Relaxed surfaces of CrMo2F9 (Cmcm)

Miller indices refer to the conventional cell with roughly a = 7.8 Å, b = 13.1 Å, c = 7.7 Å. A slab's termination, or an adsorbate's site, needn't be the most stable one. Unless it was free, the lattice is the bulk crystal's, which may come from another functional.

A (110) slab (8 Cr, 72 F and 16 Mo atoms), relaxed in r2SCAN+U with the first 24 atoms held:
96
Lattice="7.625 0 0 0 15.0836 0 0 0 27.914" pbc="T T F"
F 0.366 5.606 12.434
F 3.446 5.606 12.434
F 0.366 13.147 12.434
F 3.446 13.147 12.434
F 4.331 2.89 12.511
F 7.107 2.89 12.511
F 4.331 10.432 12.511
F 7.107 10.432 12.511
F 1.906 3.531 13.85
F 1.906 11.073 13.85
Mo 0.001 4.263 13.957
Mo 3.812 4.263 13.957
Mo 0.001 11.804 13.957
Mo 3.812 11.804 13.957
F 5.719 4.991 14.068
F 5.719 12.533 14.068
F 0.518 5.639 15.398
F 3.294 5.639 15.398
F 0.518 13.181 15.398
F 3.294 13.181 15.398
F 4.197 2.893 15.453
F 7.24 2.893 15.453
F 4.197 10.435 15.453
F 7.24 10.435 15.453
F 5.734 0.24 6.65
F 5.733 7.782 6.649
Mo 5.696 0.252 8.524
Mo 5.696 7.793 8.524
F 4.022 1.56 8.661
F 7.381 1.552 8.666
F 4.022 9.102 8.661
F 7.381 9.094 8.666
F 4.198 6.358 8.785
F 7.205 6.371 8.799
F 4.198 13.9 8.785
F 7.205 13.913 8.799
F 5.714 2.89 10.142
F 0.469 4.197 10.131
F 3.326 4.194 10.138
F 5.714 10.431 10.142
F 0.469 11.738 10.131
F 3.325 11.736 10.138
F 1.902 6.441 10.387
F 1.903 13.983 10.387
Mo 3.847 2.261 10.584
Mo 7.583 2.26 10.583
Cr 0.009 5.982 10.596
Cr 3.794 5.978 10.592
Mo 3.846 9.803 10.584
Mo 7.583 9.801 10.583
Cr 0.009 13.524 10.596
Cr 3.794 13.52 10.592
F 5.714 5.57 10.854
F 5.714 13.112 10.854
F 4.34 0.265 10.969
F 7.113 0.266 11
F 1.903 1.758 11.028
F 4.34 7.807 10.969
F 7.112 7.808 11
F 1.903 9.299 11.028
F 3.299 0.726 16.869
F 5.715 6.787 16.872
F 3.299 8.267 16.87
F 5.715 14.329 16.872
F 0.567 0.728 16.961
F 1.895 2.968 17.036
F 0.567 8.27 16.96
F 1.895 10.51 17.036
Cr 3.817 2.545 17.297
Cr 7.601 2.557 17.303
Mo 0.029 6.28 17.322
Mo 3.77 6.283 17.319
Cr 3.817 10.087 17.297
Cr 7.601 10.098 17.303
Mo 0.029 13.821 17.322
Mo 3.77 13.825 17.319
F 5.714 2.091 17.519
F 5.714 9.633 17.519
F 4.259 4.336 17.743
F 7.137 4.341 17.725
F 4.259 11.878 17.743
F 7.137 11.883 17.725
F 1.898 5.657 17.766
F 1.898 13.199 17.766
F 0.377 2.187 19.113
F 3.386 2.161 19.096
F 0.378 9.729 19.113
F 3.386 9.702 19.096
F 0.192 6.979 19.247
F 3.562 6.998 19.23
F 0.192 14.521 19.247
F 3.561 14.54 19.23
Mo 1.867 0.747 19.374
Mo 1.868 8.288 19.374
F 1.966 0.765 21.247
F 1.964 8.305 21.247

A (001) slab (8 Cr, 72 F and 16 Mo atoms), relaxed in r2SCAN+U:
96
Lattice="7.7832 0 0 0 12.9204 0 0 0 29.8299" pbc="T T F"
F 1.526 2.739 7.33
F 5.341 9.595 7.301
F 4.899 1.288 8.109
F 0.215 10.226 8.591
F 6.56 5.002 8.768
F 2.974 11.629 8.78
F 3.899 3.727 8.886
F 1.369 5.159 8.896
Mo 2.134 9.783 9.142
Mo 5.994 9.776 9.109
Mo 1.928 3.128 9.167
F 6.45 7.686 9.179
F 5.604 11.814 9.223
Mo 5.766 3.03 9.31
Cr 0.007 6.361 9.312
F 1.308 7.825 9.29
Cr 4.186 0.137 9.501
F 7.735 2.537 9.613
F 2.63 1.22 9.656
F 4.032 9.263 9.662
F 5.214 1.426 10.447
F 1.682 10.163 11.037
F 5.794 3.944 11.128
F 0.069 6.001 11.142
F 6.549 10.005 11.135
F 2.44 3.662 11.165
F 3.905 12.306 11.304
F 4.017 9.216 12.533
F 0.134 2.714 12.608
F 1.453 7.732 12.637
F 6.52 7.688 12.7
F 2.633 1.23 12.768
F 5.348 1.248 12.942
Mo 2.073 9.658 13.033
Mo 2.078 3.19 13.088
Mo 5.982 3.212 13.072
Cr 0.12 6.44 13.077
Mo 5.971 9.646 13.051
Cr 3.981 12.867 13.163
F 1.473 5.148 13.385
F 4.032 3.69 13.533
F 6.564 5.151 13.459
F 2.615 11.58 13.521
F 5.341 11.568 13.475
F 0.134 10.086 13.567
F 0.145 6.915 14.939
F 1.642 2.67 15.044
F 6.378 2.702 15.009
F 2.443 9.14 14.958
F 5.494 9.161 14.988
F 3.925 0.455 15.061
F 3.95 3.624 16.432
F 1.444 5.111 16.496
F 6.503 5.115 16.495
F 0.051 10.15 16.47
F 2.572 11.627 16.595
F 5.267 11.594 16.557
Cr 0.086 6.405 16.836
Mo 5.9 3.189 16.946
Mo 2.009 9.659 16.914
Mo 5.887 9.666 16.927
Cr 3.945 12.9 16.923
Mo 2.014 3.193 16.966
F 6.472 7.683 17.058
F 1.408 7.711 17.221
F 5.313 1.242 17.284
F 2.602 1.26 17.388
F 3.949 9.173 17.392
F 0.068 2.755 17.465
F 0.157 5.843 18.695
F 1.662 10.14 18.84
F 5.323 3.566 18.858
F 6.077 10.393 18.872
F 3.997 12.452 18.855
F 2.403 3.698 18.964
F 6.636 7.88 19.551
F 0.045 2.796 20.328
F 1.423 7.694 20.355
F 4.127 8.989 20.393
Cr 7.664 6.59 20.5
F 2.735 1.341 20.738
Mo 6.099 9.482 20.692
Cr 4.058 12.81 20.689
F 5.375 1.239 20.773
F 6.227 5.366 20.783
Mo 2.155 9.588 20.834
Mo 1.942 3.312 20.855
Mo 5.87 3.314 20.884
F 0.183 10.181 21.112
F 2.7 11.611 21.148
F 1.092 5.16 21.192
F 5.296 11.453 21.207
F 3.861 3.752 21.406
F 6.954 7.744 21.895
F 6.527 3.118 22.69
F 2.542 9.177 22.668

A (010) slab (4 Cr, 36 F and 8 Mo atoms), relaxed in r2SCAN+U with the first 16 atoms held:
48
Lattice="7.625 0 0 0 7.7832 0 0 0 27.5158" pbc="T T F"
Mo -0.001 1.953 11.814
Mo 3.813 1.953 11.814
Mo 0.001 5.845 11.821
Mo 3.812 5.845 11.821
F 4.331 3.898 12.25
F 7.107 3.898 12.25
F 1.906 2.425 12.381
F 1.906 5.376 12.392
F 4.179 1.342 13.75
F 7.259 1.342 13.75
F 4.197 6.42 13.766
F 7.24 6.42 13.766
F 1.906 7.782 14.56
Cr 0 7.781 15.047
Cr 3.812 7.781 15.047
F 5.719 7.782 15.535
F 7.278 2.947 7.09
F 4.165 4.835 7.09
F 1.908 3.893 8.153
Cr 0.014 3.794 8.584
Cr 3.803 3.984 8.582
F 5.72 3.886 9.017
F 0.369 2.456 9.842
F 3.47 2.55 9.873
F 0.342 5.206 9.895
F 3.459 5.3 9.858
F 5.722 1.481 11.248
F 5.716 6.318 11.257
F 0.519 0.009 11.388
F 3.294 0.004 11.388
F 0.43 1.282 16.377
F 3.384 1.281 16.377
F 0.444 6.483 16.363
F 3.37 6.482 16.364
F 0.447 3.891 17.178
F 3.371 3.891 17.178
F 5.722 2.321 17.46
F 5.722 5.467 17.456
Mo 3.82 2.148 18.168
Mo 7.624 2.148 18.169
Mo 3.821 5.639 18.166
Mo 7.623 5.639 18.166
F 4.097 7.78 18.712
F 7.348 7.781 18.713
F 1.91 2 18.889
F 1.91 5.786 18.884
F 4.167 3.894 19.442
F 7.279 3.894 19.443

A (100) slab (8 Cr, 72 F and 16 Mo atoms), relaxed in r2SCAN+U with the first 44 atoms held:
96
Lattice="7.625 0 0 0 12.9204 0 0 0 30.1465" pbc="T T F"
F 1.906 2.667 11.653
F 5.719 10.253 11.653
F 0.385 5.178 11.757
F 3.428 5.178 11.757
F 4.197 7.742 11.757
F 7.24 7.742 11.757
F 4.331 2.798 13.126
F 7.107 2.798 13.126
F 5.719 5.972 13.119
Cr 0 6.46 13.118
Cr 3.812 6.46 13.118
F 1.906 6.948 13.119
F 0.518 10.123 13.126
F 3.294 10.123 13.126
F 0.366 5.163 14.462
F 3.446 5.163 14.462
F 4.179 7.757 14.462
F 7.259 7.757 14.462
F 1.906 2.656 14.604
F 5.719 10.265 14.604
Mo 0.001 3.227 15.073
Mo 3.812 3.227 15.073
Mo -0.001 9.694 15.073
Mo 3.813 9.694 15.073
F 5.719 3.793 15.544
F 1.906 9.127 15.544
F 4.197 1.282 15.649
F 7.24 1.282 15.649
F 0.385 11.639 15.649
F 3.428 11.639 15.649
Cr 0 0 17.009
Cr 3.812 0 17.009
F 1.906 0.488 17.01
F 0.518 3.663 17.018
F 3.294 3.663 17.018
F 4.331 9.258 17.018
F 7.107 9.258 17.018
F 5.719 12.432 17.01
F 4.179 1.297 18.354
F 7.259 1.297 18.354
F 0.366 11.623 18.354
F 3.446 11.623 18.354
F 5.719 3.804 18.496
F 1.906 9.116 18.496
F 5.827 3.625 6.773
F 2.013 9.295 6.774
F 4.226 1.273 7.814
F 0.413 11.648 7.814
F 7.188 1.298 7.871
F 3.375 11.623 7.871
Mo 5.679 2.658 8.372
Mo 1.866 10.263 8.372
Cr 0.024 0.005 9.146
Cr 3.837 12.915 9.146
F 1.934 0.501 9.2
F 7.426 3.63 9.167
F 3.965 3.664 9.159
F 0.153 9.256 9.159
F 3.614 9.291 9.167
F 5.747 12.419 9.201
F 4.373 1.377 10.425
F 0.561 11.543 10.425
F 7.225 1.293 10.534
F 3.412 11.628 10.533
F 5.718 3.946 10.998
F 1.905 8.974 10.998
Mo 7.608 3.246 11.178
Mo 3.83 3.26 11.177
Mo 0.018 9.66 11.177
Mo 3.796 9.674 11.178
Mo 0.017 3.203 18.969
Mo 3.797 3.223 18.967
Mo 3.829 9.718 18.969
Mo 7.609 9.698 18.967
F 1.905 2.522 19.149
F 5.717 10.399 19.15
F 3.424 5.19 19.585
F 7.237 7.73 19.585
F 0.606 5.064 19.75
F 4.418 7.856 19.75
F 5.753 5.952 20.948
F 1.94 6.968 20.948
F 0.143 2.792 20.987
F 3.61 2.844 20.975
Cr 3.841 6.449 21.001
Cr 0.028 6.471 21.001
F 3.955 10.129 20.987
F 7.422 10.076 20.975
Mo 1.853 3.806 21.77
Mo 5.666 9.114 21.77
F 0.411 5.195 22.337
F 3.375 5.155 22.271
F 4.223 7.725 22.336
F 7.187 7.765 22.271
F 2.049 2.841 23.364
F 5.862 10.079 23.365
